Relaxed structures: Au2Pb with Fe on 6 of 16 Au sites and Ga on 2 of 8 Pb sites

The cell and atoms relaxed within their starting symmetry. The learned potential PET-MAD chose the sites of any additives.

The crystal (Au10Fe6Ga2Pb6), relaxed in r2SCAN:
24
Lattice="5.4519 -0.1198 0.0046 -0.1603 7.8638 -0.0679 0.0093 -0.0976 10.8397" pbc="T T T"
Au 1.266 5.855 0.557
Fe 4.012 5.749 1.01
Pb 2.532 0.896 1.11
Pb 5.345 2.923 1.287
Au 2.622 4.037 2.553
Au 5.291 7.49 2.597
Au 3.952 1.787 4.007
Pb 2.551 6.85 3.966
Au 1.251 1.968 4.076
Pb 5.262 4.791 4.08
Au 2.631 4.068 5.534
Au 5.258 7.544 5.48
Pb 5.371 2.785 6.748
Pb 2.675 0.635 7.105
Fe 4.015 5.787 7.12
Au 1.223 5.784 7.51
Fe 5.276 -0.105 8.172
Fe 2.928 3.838 8.197
Fe 4.079 1.987 9.376
Au 1.321 2.092 9.386
Ga 5.296 4.445 9.443
Ga 3.167 6.211 9.466
Au 5.17 -0.047 10.729
Fe 2.934 3.807 10.664
